Relaxed structures from a DFT study of interstitial Si near the interface of SiO2 on Si3N4

They can include metastable forms and reference structures, such as a clean host or a free molecule. Learned potentials proposed many of the starting structures, and made any amorphous part.

A periodic cell (H11N81O75Si98, charge +2), relaxed in r2SCAN:
265
Lattice="11.3 0 0 0 11.3 0 0.0291 0.0511 25.4063" pbc="T T T"
Si 0.999 7.901 0.004
O 8.372 8.724 0.008
O 6.28 10.065 0.17
O 10.451 10.49 0.247
Si 6.823 8.541 0.276
Si 3.15 9.671 0.341
O 9.02 5.755 0.394
N 1.771 6.459 0.408
N 10.67 7.798 0.44
Si 9.545 2.126 0.622
O 4.9 5.888 0.765
N 4.146 8.322 0.857
N 1.61 9.229 0.916
Si 6.037 4.768 0.971
Si 1.163 1.94 1.052
N 8.156 2.926 1.078
N 3.702 11.083 1.119
O 10.93 2.982 1.194
Si 3.432 3.812 1.282
Si 5.425 10.815 1.274
Si 9.989 6.556 1.413
N 6.149 0.965 1.538
O 2.582 2.449 1.551
N 5.041 3.47 1.644
N 9.206 0.771 1.77
Si 10.578 11.007 1.788
N 6.598 7.887 1.885
Si 7.668 1.463 1.967
Si 1.539 6.128 2.04
N 0.626 0.776 2.129
N 11.21 5.507 2.084
N 7.07 5.192 2.295
N 2.676 4.895 2.358
Si 4.996 8.352 2.416
Si 5.435 2.101 2.646
Si 7.902 3.76 2.572
Si 10.887 3.961 2.636
Si 1.26 9.165 2.608
N 10.915 9.724 2.848
N 5.166 9.998 2.826
Si 7.377 6.774 2.925
N 9.145 7.004 2.938
H 10.206 9.004 2.926
Si 3.72 10.967 2.912
N 1.431 7.526 3.139
N 7.014 2.457 3.297
N 9.381 3.764 3.395
N 0.863 3.231 3.488
H 3.796 6.67 3.496
N 2.344 10.141 3.545
N 4.25 1.245 3.613
H 9.696 1.194 3.703
Si 0.712 1.529 3.781
N 4.421 7.426 3.76
Si 2.248 4.193 3.86
N 10.439 1.195 4.389
N 6.876 6.824 4.597
Si 9.758 6.872 4.561
N 2.297 5.613 4.746
Si 1.477 7.044 4.832
N 1.931 1.084 4.913
N 3.287 3.488 5.019
Si 3.495 1.837 5.111
Si 9.23 3.64 5.114
H 7.376 2.348 5.162
N 11.231 6.497 5.245
Si 5.291 7.067 5.213
Si 1.924 10.652 5.161
N 9.007 5.394 5.506
N 0.352 10.341 5.709
Si 10.299 0.253 5.769
N 10.76 3.712 5.786
N 9.043 7.866 5.788
N 8.078 2.634 5.851
Si 3.233 4.963 5.977
Si 7.873 6.615 5.976
H 0.048 2.981 6.142
N 4.796 5.616 6.093
N 3.181 10.16 6.245
N 2.111 7.746 6.257
N 8.925 10.689 6.284
Si 10.633 5.3 6.405
N 5.227 8.244 6.531
H 5.632 10.687 6.464
N 4.207 1.554 6.661
Si 3.539 8.555 6.847
Si 9.267 9.096 6.919
Si 4.355 11.168 6.985
N 10.79 0.922 7.233
N 2.249 5.226 7.401
N 7.046 6.473 7.429
Si 0.374 10.67 7.411
Si 7.518 2.538 7.496
Si 5.776 5.245 7.492
N 6.09 3.545 7.604
Si 1.95 6.876 7.816
N 7.76 9.193 7.841
Si 8.018 10.942 7.783
N 6.847 0.932 7.913
Si 6.439 8.118 7.887
N 10.759 9.309 7.966
N 1.646 0.277 8.144
Si 4.688 2.572 8.079
N 0.551 3.277 8.258
Si 0.536 1.58 8.389
N 8.991 2.891 8.431
Si 10.277 4.087 8.392
N 3.311 7.735 8.387
Si 1.966 4.125 8.682
N 4.258 10.895 8.707
N 3.261 3.11 8.857
N 4.941 5.529 8.93
N 0.658 7.011 8.98
N 8.945 11.301 9.172
Si 5.708 0.431 9.253
Si 0.257 8.663 9.334
Si 2.621 11.033 9.44
Si 4.407 7.039 9.519
N 5.74 8.15 9.495
Si 9.438 1.614 9.572
N 5.123 1.921 9.7
H 5.34 4.98 9.687
N 10.237 4.972 9.834
N 1.717 9.611 9.86
N 11.122 1.385 9.954
N 1.768 4.894 10.212
Si 0.329 5.843 10.31
N 6.546 10.709 10.28
Si 3.598 2.357 10.431
H 9.633 4.652 10.58
N 2.442 1.057 10.665
Si 8.118 11.286 10.674
N 10.94 8.743 10.92
Si 5.964 9.193 10.86
N 8.477 1.706 10.967
N 3.935 6.553 11.09
H 8.849 7.085 11.142
Si 0.677 0.943 11.374
Si 2.996 5.087 11.402
Si 1.22 9.282 11.482
N 3.724 3.534 11.719
Si 10.023 7.612 11.841
N 11.251 6.349 11.926
O 7.146 8.83 11.938
N 4.554 9.242 11.907
N 8.77 10.873 12.221
N 0.986 10.755 12.272
Si 3.834 7.723 12.353
N 2.105 8.1 12.418
Si 9.128 1.287 12.489
N 10.832 1.702 12.581
O 2.304 5.488 12.825
O 5.64 4.828 12.943
Si 1.242 6.702 13.001
Si 7.519 10.035 13.016
N 6.157 11.15 13.027
Si 4.583 3.61 13.277
Si 4.679 10.326 13.315
N 9.669 8.255 13.38
O 3.317 11.197 13.497
O 5.464 2.317 13.593
H 10.28 9.027 13.629
O 8.093 1.741 13.674
N 4.693 7.136 13.792
Si 1.754 10.828 13.799
Si 6.049 6.042 13.941
O 7.491 6.845 13.92
Si 6.566 1.229 13.968
Si 0.162 1.977 14.133
O 1.248 3.161 14.183
O 0.958 0.648 14.609
O 3.654 3.802 14.632
O 0.92 6.965 14.569
Si 8.448 8.03 14.561
O 1.572 9.514 14.693
N 7.632 9.546 14.666
N 4.908 9.632 14.898
O 10.295 2.262 15.191
O 6.23 5.222 15.338
Si 4.573 8.01 15.283
Si 2.294 3.351 15.426
O 6.445 0.621 15.481
Si 1.591 8.123 15.505
Si 6.336 10.282 15.643
O 3.11 7.75 15.9
O 9.13 7.845 16.008
O 2.456 1.929 16.248
O 5.692 7.466 16.355
O 1.571 4.424 16.454
Si 6.37 6.021 16.736
Si 10.261 2.059 16.79
O 10.544 5.85 16.808
O 0.829 8.32 16.902
O 8.764 1.622 17.147
O 0.099 1.017 17.247
Si 9.337 6.829 17.244
O 6.173 10.028 17.245
O 7.869 6.125 17.348
Si 1.704 0.961 17.374
Si 0.248 4.722 17.385
O 10.614 3.424 17.548
O 1.983 10.639 17.51
O 5.511 5.177 17.775
Si 1.214 9.329 18.123
O 4.697 2.836 18.414
Si 7.992 1.82 18.543
O 7.302 3.286 18.639
Si 5.832 10.818 18.623
O 6.845 0.742 18.718
O 2.26 1.644 18.739
O 9.708 7.529 18.673
O 11.079 9.775 18.745
O 4.378 0.211 18.784
Si 5.823 3.948 18.761
O 0.643 5.157 18.881
Si 3.822 1.691 19.153
O 2.071 8.456 19.224
Si 9.987 8.876 19.539
O 9.082 1.468 19.688
O 8.556 9.574 19.807
O 6.018 9.853 19.923
O 5.718 4.639 20.215
O 3.811 6.597 20.235
Si 0.704 5.017 20.48
Si 2.473 7.501 20.486
O 3.876 2.136 20.712
O 1.766 3.831 20.789
Si 7.341 9.85 20.855
O 1.284 6.471 20.952
O 10.633 8.761 21.04
Si 4.802 5.627 21.097
Si 8.93 0.99 21.222
O 10.57 4.611 21.212
Si 3.086 3.268 21.538
O 7.624 11.337 21.49
O 10.186 0.073 21.681
O 2.833 8.476 21.749
O 8.872 2.432 21.981
O 3.938 4.574 21.993
O 5.769 6.522 22.019
O 7.218 8.733 22.037
Si 10.787 9.95 22.146
Si 9.957 3.586 22.343
O 1.047 10.27 22.479
O 11.215 2.714 22.848
O 2.606 2.515 22.882
Si 6.782 7.414 22.882
Si 2.127 9.187 22.993
O 8.098 6.547 23.322
O 10.024 9.355 23.456
Si 1.278 3.008 23.609
O 9.289 4.317 23.646
O 1.308 4.674 23.769
O 1.219 8.106 23.824
O 3.584 6.564 23.997
O 3.17 9.775 24.109
Si 8.31 5.353 24.401
N 6.061 7.742 24.416
Si 2.451 5.52 24.573
H 9.851 1.75 24.67
O 1.167 1.984 24.885
O 6.867 4.781 24.942
Si 9.892 9.157 25.034
Si 4.629 7.154 25.117
O 3.256 4.236 25.153

A periodic cell (H11N81O75Si98, charge +1, net moment 1 μB), relaxed in r2SCAN:
265
Lattice="11.3 0 0 0 11.3 0 0.0291 0.0511 25.4063" pbc="T T T"
O 6.298 10.149 0.124
Si 6.859 8.627 0.213
N 1.781 6.472 0.323
Si 3.205 9.744 0.289
O 10.479 10.592 0.317
O 9.018 5.862 0.355
N 10.714 7.874 0.413
Si 9.641 2.257 0.682
O 4.974 5.932 0.777
N 4.17 8.37 0.796
N 1.663 9.284 0.86
O 11.075 2.98 0.979
Si 6.102 4.804 1.049
Si 1.143 2.033 1.06
N 3.768 11.154 1.085
N 8.287 3.084 1.247
Si 3.471 3.836 1.315
Si 5.499 10.909 1.269
Si 10.008 6.623 1.37
N 6.256 1.037 1.608
O 2.539 2.556 1.69
N 5.08 3.513 1.708
N 6.613 7.968 1.804
N 9.27 0.882 1.856
Si 1.551 6.15 1.946
Si 10.618 11.123 1.868
N 11.215 5.555 2.033
Si 7.763 1.589 2.051
N 0.662 0.894 2.222
N 2.725 4.978 2.34
N 7.099 5.281 2.4
Si 5.013 8.413 2.353
Si 1.308 9.216 2.557
Si 5.51 2.159 2.715
Si 8.015 3.888 2.74
N 5.201 10.047 2.791
Si 7.366 6.922 2.91
N 9.13 7.103 2.857
H 10.268 9.057 2.91
N 10.98 9.778 2.854
Si 3.759 11.021 2.882
N 1.492 7.557 3.041
N 7.077 2.554 3.392
Si 10.974 4.596 3.404
H 3.75 6.752 3.41
N 2.381 10.194 3.509
N 4.311 1.263 3.633
N 9.471 3.881 3.681
N 4.411 7.469 3.675
Si 0.715 1.693 3.833
N 0.871 3.444 3.771
H 9.694 1.557 3.91
Si 2.395 4.248 3.85
N 10.476 1.341 4.507
Si 9.626 6.812 4.476
N 6.848 7.287 4.561
N 11.16 6.088 4.715
Si 1.454 6.995 4.681
N 2.4 5.651 4.76
N 1.962 1.155 4.913
N 3.461 3.525 4.967
Si 3.544 1.864 5.115
Si 1.916 10.718 5.11
H 7.386 2.458 5.222
Si 5.259 7.193 5.154
N 8.587 5.561 5.263
Si 9.036 3.951 5.376
N 9.209 7.912 5.736
N 0.35 10.401 5.686
Si 10.318 0.308 5.809
Si 7.802 6.86 5.94
N 8.057 2.711 5.961
Si 3.352 4.971 5.971
N 4.909 5.654 6.007
N 1.928 7.765 6.135
H 11.189 3.454 6.221
N 3.115 10.171 6.233
N 8.939 10.719 6.303
H 5.584 10.692 6.449
N 10.423 4.082 6.483
N 5.102 8.281 6.532
Si 10.921 5.892 6.601
N 4.201 1.557 6.695
Si 3.387 8.533 6.793
Si 9.307 9.116 6.907
Si 4.308 11.152 6.989
N 10.796 0.861 7.326
N 2.416 5.132 7.409
Si 5.81 5.282 7.45
N 7.03 6.571 7.413
Si 0.402 10.62 7.395
Si 7.479 2.489 7.57
N 6.094 3.554 7.672
Si 1.716 6.756 7.651
N 7.716 9.174 7.762
Si 8.001 10.911 7.782
N 6.822 0.884 7.94
Si 6.335 8.155 7.867
N 10.798 9.262 7.964
Si 4.705 2.557 8.125
N 1.674 0.183 8.173
N 0.644 3.136 8.275
Si 10.319 3.724 8.274
N 3.135 7.662 8.265
Si 0.586 1.463 8.456
N 8.964 2.71 8.5
Si 2.02 4.062 8.665
N 4.245 10.864 8.715
N 3.296 3.06 8.925
N 4.926 5.562 8.862
N 0.719 7.016 9.107
N 8.913 11.173 9.209
Si 5.69 0.38 9.269
Si 4.253 7.029 9.42
Si 0.284 8.635 9.366
N 10.281 4.914 9.474
N 5.589 8.168 9.456
Si 2.635 10.969 9.481
Si 9.433 1.465 9.628
H 5.32 5.04 9.638
N 5.146 1.871 9.751
H 9.355 5.216 9.751
N 1.728 9.573 9.926
N 11.12 1.281 10.002
N 1.708 4.78 10.201
Si 0.302 5.769 10.231
N 6.5 10.64 10.301
Si 3.607 2.295 10.468
N 2.443 0.998 10.701
Si 8.078 11.175 10.704
N 10.914 8.734 10.941
Si 5.866 9.141 10.854
N 8.458 1.583 11.007
N 3.842 6.506 11.027
H 8.825 7.077 11.024
Si 0.675 0.872 11.423
Si 2.938 5.019 11.381
Si 1.194 9.231 11.523
N 3.692 3.482 11.746
Si 9.989 7.562 11.786
N 11.168 6.254 11.853
O 7.045 8.742 11.936
N 4.465 9.192 11.918
Si 3.768 7.646 12.326
N 0.968 10.698 12.325
N 8.717 10.757 12.258
N 2.043 8.018 12.439
Si 9.096 1.173 12.528
N 10.797 1.608 12.626
O 2.234 5.416 12.802
O 5.633 4.747 12.935
Si 1.152 6.614 12.962
Si 7.439 9.936 13.02
N 6.097 11.072 13.044
Si 4.558 3.55 13.287
N 9.625 8.171 13.341
Si 4.614 10.259 13.333
H 10.185 8.996 13.535
O 5.433 2.251 13.621
O 3.273 11.153 13.56
O 8.061 1.632 13.712
N 4.671 7.057 13.751
Si 6.03 5.97 13.92
O 7.478 6.756 13.901
Si 1.714 10.765 13.855
Si 6.522 1.144 13.988
Si 0.136 1.91 14.164
O 1.249 3.071 14.18
O 0.826 6.88 14.537
Si 8.426 7.945 14.542
O 3.634 3.763 14.648
O 0.905 0.572 14.673
O 1.532 9.43 14.713
N 7.574 9.441 14.666
N 4.85 9.547 14.908
O 10.292 2.255 15.229
Si 4.523 7.916 15.249
O 6.208 5.163 15.328
Si 2.275 3.293 15.434
O 6.396 0.523 15.496
Si 1.536 8.014 15.479
Si 6.288 10.182 15.652
O 3.056 7.61 15.837
O 9.129 7.769 15.983
O 2.446 1.873 16.258
O 5.645 7.404 16.331
O 1.53 4.357 16.461
Si 6.337 5.971 16.721
Si 10.255 2.014 16.823
O 10.503 5.776 16.83
O 0.821 8.226 16.902
O 8.755 1.563 17.143
Si 9.31 6.78 17.246
O 0.088 0.964 17.272
O 7.829 6.097 17.347
O 6.156 9.942 17.259
Si 1.695 0.897 17.377
Si 0.223 4.667 17.418
O 1.974 10.573 17.483
O 10.601 3.363 17.612
O 5.466 5.138 17.755
Si 1.219 9.256 18.105
O 4.678 2.789 18.368
Si 7.971 1.787 18.529
O 7.274 3.25 18.579
Si 5.831 10.765 18.624
O 6.838 0.695 18.7
O 2.257 1.57 18.745
Si 5.797 3.905 18.731
O 9.682 7.495 18.669
O 11.093 9.711 18.734
O 4.376 0.158 18.764
O 0.626 5.137 18.9
Si 3.826 1.64 19.132
O 2.093 8.404 19.205
Si 9.984 8.842 19.538
O 9.055 1.492 19.686
O 8.564 9.572 19.767
O 6.03 9.836 19.944
O 5.731 4.598 20.185
O 3.837 6.555 20.207
Si 0.747 4.981 20.5
Si 2.511 7.469 20.479
O 3.93 2.108 20.677
O 1.835 3.805 20.734
Si 7.375 9.84 20.85
O 1.325 6.442 20.959
O 10.613 8.742 21.047
Si 4.834 5.599 21.079
Si 8.967 0.989 21.218
O 10.653 4.551 21.278
Si 3.135 3.236 21.511
O 7.67 11.322 21.49
O 10.245 0.072 21.591
O 2.901 8.459 21.718
O 8.947 2.407 22.011
O 3.983 4.542 21.981
O 5.797 6.518 21.976
O 7.28 8.709 22.011
Si 10.842 9.966 22.112
Si 10.034 3.543 22.428
O 1.12 10.275 22.355
O 2.659 2.452 22.823
Si 6.811 7.399 22.857
Si 2.192 9.217 22.941
O 11.269 2.663 22.975
O 8.098 6.493 23.28
O 10.127 9.474 23.48
Si 1.387 2.927 23.658
O 9.324 4.307 23.682
O 1.422 4.61 23.738
O 1.275 8.156 23.774
O 3.659 6.544 23.983
O 3.217 9.842 24.05
Si 8.329 5.35 24.411
N 6.099 7.784 24.375
Si 2.521 5.5 24.548
H 9.597 1.786 24.729
O 1.464 1.885 24.909
O 6.908 4.772 25
Si 4.686 7.172 25.106
Si 9.948 9.272 25.059
O 3.333 4.239 25.177
O 8.436 8.872 25.344
Si 1.071 8 25.36

A periodic cell (H11N81O75Si98, charge +1, net moment 1 μB), relaxed in r2SCAN:
265
Lattice="11.3 0 0 0 11.3 0 0.0291 0.0511 25.4063" pbc="T T T"
O 6.273 10.123 0.133
Si 6.846 8.607 0.246
N 1.79 6.478 0.315
Si 3.176 9.722 0.31
O 10.492 10.565 0.297
O 8.962 5.879 0.368
N 10.687 7.848 0.415
Si 9.606 2.206 0.597
O 4.934 5.932 0.771
N 4.161 8.364 0.816
O 11.04 2.923 0.895
N 1.639 9.256 0.872
Si 1.119 2.001 1.002
Si 6.06 4.804 1.021
N 8.242 3.04 1.135
N 3.733 11.136 1.092
Si 3.437 3.819 1.28
Si 5.463 10.887 1.263
Si 9.987 6.596 1.393
N 6.207 1.022 1.561
O 2.514 2.531 1.631
N 5.045 3.503 1.673
N 9.232 0.845 1.783
N 6.609 7.952 1.843
N 11.209 5.503 1.945
Si 1.526 6.131 1.931
Si 10.596 11.098 1.853
Si 7.728 1.564 1.975
N 0.653 0.861 2.167
N 2.7 4.951 2.318
N 7.068 5.258 2.361
Si 5.007 8.403 2.373
Si 7.998 3.862 2.626
Si 1.278 9.174 2.565
Si 5.485 2.15 2.67
N 10.955 9.75 2.842
N 5.179 10.044 2.798
Si 7.375 6.877 2.93
N 9.128 7.02 2.927
Si 3.73 11.006 2.879
H 10.241 9.039 2.961
N 1.473 7.526 3.062
N 7.06 2.543 3.307
Si 10.963 4.598 3.366
N 9.441 3.854 3.538
H 3.627 6.864 3.478
N 2.357 10.164 3.509
N 4.281 1.261 3.618
N 0.855 3.399 3.702
N 4.402 7.471 3.702
H 9.657 1.511 3.849
Si 0.685 1.656 3.773
Si 2.365 4.223 3.824
N 10.449 1.18 4.376
N 11.173 5.943 4.609
Si 9.669 6.643 4.57
N 6.836 7.197 4.601
N 2.413 5.642 4.727
Si 1.329 6.883 4.694
N 1.919 1.119 4.892
N 3.4 3.495 4.985
Si 3.494 1.835 5.094
Si 1.869 10.687 5.09
H 7.189 2.453 5.189
Si 9.021 3.793 5.225
Si 5.236 7.151 5.167
N 8.595 5.42 5.329
H 0.042 3.689 5.704
N 0.317 10.356 5.691
Si 10.287 0.275 5.76
N 9.236 7.751 5.843
N 7.923 2.649 5.872
Si 3.287 4.946 5.955
N 4.835 5.631 6.046
Si 7.799 6.723 5.958
N 10.431 3.475 6.079
N 1.823 7.668 6.201
N 3.051 10.12 6.241
N 8.918 10.666 6.271
H 5.53 10.666 6.42
N 5.04 8.235 6.564
N 4.129 1.519 6.694
Si 3.326 8.5 6.794
Si 9.255 9.061 6.887
Si 4.255 11.114 6.974
N 10.763 0.848 7.289
N 2.253 5.137 7.382
N 6.971 6.531 7.427
Si 0.352 10.616 7.388
Si 7.433 2.498 7.501
Si 5.751 5.256 7.464
N 6.023 3.536 7.668
Si 10.326 3.712 7.719
Si 1.804 6.754 7.7
Si 7.976 10.91 7.737
N 7.68 9.167 7.756
N 6.783 0.879 7.906
Si 6.313 8.133 7.856
N 10.738 9.266 7.977
Si 4.632 2.539 8.101
N 1.624 0.174 8.176
N 0.565 3.181 8.29
N 3.094 7.669 8.349
Si 0.543 1.484 8.415
N 8.961 2.816 8.394
Si 10.03 5.977 8.383
Si 1.936 4.084 8.687
N 4.21 10.82 8.705
N 3.229 3.086 8.926
N 4.859 5.544 8.879
N 0.408 6.827 8.886
Si 5.66 0.368 9.228
N 8.893 11.246 9.15
Si 0.198 8.609 9.34
Si 9.422 1.56 9.535
Si 4.279 7.033 9.464
N 5.6 8.164 9.467
Si 2.597 10.939 9.459
H 5.253 5.004 9.643
N 5.076 1.846 9.711
N 1.673 9.499 9.891
N 11.099 1.302 9.968
N 10.08 5.239 9.963
N 1.722 4.852 10.256
N 6.501 10.666 10.276
H 9.372 4.711 10.448
Si 3.569 2.288 10.456
Si 0.29 5.723 10.516
Si 8.075 11.251 10.645
N 2.415 0.973 10.691
Si 5.901 9.164 10.847
N 8.462 1.665 10.942
N 10.923 8.586 10.944
N 3.882 6.533 11.07
Si 0.649 0.867 11.382
Si 2.995 5.044 11.421
H 8.794 6.987 11.366
Si 1.185 9.191 11.514
N 3.707 3.486 11.74
O 7.085 8.787 11.932
N 4.505 9.222 11.915
Si 10.015 7.521 11.957
N 11.264 6.266 12.105
N 8.732 10.824 12.193
N 0.94 10.67 12.29
Si 3.818 7.69 12.357
Si 9.108 1.237 12.461
N 2.09 8.047 12.472
N 10.813 1.645 12.584
O 2.345 5.443 12.868
O 5.615 4.817 12.954
Si 7.475 10.004 12.994
N 6.123 11.132 13.018
Si 1.287 6.648 13.111
Si 4.567 3.587 13.294
Si 4.647 10.31 13.317
N 9.694 8.241 13.459
O 3.28 11.172 13.502
O 5.464 2.307 13.604
O 8.084 1.699 13.653
H 10.296 9.021 13.7
N 4.687 7.12 13.8
Si 1.725 10.779 13.812
O 7.49 6.839 13.937
Si 6.556 1.205 13.957
Si 6.047 6.028 13.952
Si 0.141 1.936 14.133
O 1.236 3.116 14.179
O 0.926 0.602 14.614
Si 8.433 8.032 14.599
O 3.64 3.774 14.651
O 0.986 6.907 14.673
O 1.576 9.474 14.725
N 7.609 9.54 14.654
N 4.895 9.627 14.902
O 10.28 2.243 15.19
O 6.241 5.203 15.342
Si 4.586 8.005 15.291
Si 2.271 3.322 15.432
O 6.436 0.611 15.474
Si 1.623 8.106 15.574
Si 6.325 10.277 15.646
O 3.147 7.75 15.961
O 9.086 7.867 16.06
O 2.442 1.898 16.24
O 5.735 7.467 16.331
O 1.541 4.393 16.457
Si 6.383 6.014 16.737
Si 10.244 2.055 16.794
O 10.536 5.863 16.808
O 0.838 8.306 16.95
O 8.751 1.605 17.142
O 6.181 10.025 17.247
O 0.09 1.028 17.262
Si 9.331 6.831 17.277
Si 1.694 0.955 17.388
Si 0.223 4.72 17.396
O 7.873 6.102 17.367
O 10.57 3.433 17.536
O 1.968 10.636 17.522
O 5.488 5.199 17.763
Si 1.214 9.331 18.163
O 4.695 2.845 18.342
Si 7.983 1.836 18.539
O 7.291 3.302 18.591
Si 5.837 10.825 18.625
O 4.378 0.216 18.742
O 6.836 0.758 18.714
O 2.267 1.65 18.736
Si 5.81 3.956 18.734
O 9.708 7.525 18.702
O 11.076 9.774 18.767
O 0.603 5.159 18.89
Si 3.84 1.703 19.115
O 2.089 8.471 19.244
Si 9.98 8.88 19.568
O 9.071 1.514 19.685
O 8.549 9.589 19.784
O 6.022 9.881 19.933
O 5.723 4.64 20.188
O 3.825 6.594 20.208
Si 0.733 5.012 20.493
Si 2.501 7.504 20.498
O 3.951 2.169 20.656
O 1.834 3.845 20.709
O 1.308 6.475 20.945
Si 7.356 9.873 20.861
Si 4.823 5.64 21.083
O 10.613 8.768 21.066
Si 8.96 1.019 21.224
O 10.64 4.582 21.268
O 7.654 0.061 21.483
Si 3.13 3.278 21.494
O 10.225 0.092 21.615
O 2.884 8.481 21.743
O 8.928 2.445 21.998
O 3.97 4.581 21.977
O 5.786 6.56 21.973
O 7.249 8.748 22.025
Si 10.822 9.987 22.143
Si 10.018 3.577 22.424
O 1.098 10.297 22.39
O 2.645 2.469 22.783
O 11.255 2.686 22.947
Si 6.799 7.426 22.871
Si 2.164 9.227 22.967
O 8.089 6.518 23.275
O 10.082 9.463 23.481
Si 1.376 2.937 23.631
O 9.31 4.336 23.678
O 1.411 4.622 23.712
O 1.236 8.16 23.776
O 3.645 6.56 23.967
O 3.198 9.83 24.072
Si 8.302 5.37 24.412
N 6.088 7.779 24.394
Si 2.51 5.508 24.531
H 9.568 1.728 24.646
O 1.466 1.865 24.852
O 6.866 4.793 24.967
O 3.318 4.239 25.143
Si 4.662 7.177 25.108
Si 9.929 9.25 25.066
Si 1.042 7.985 25.364
O 8.418 8.873 25.37
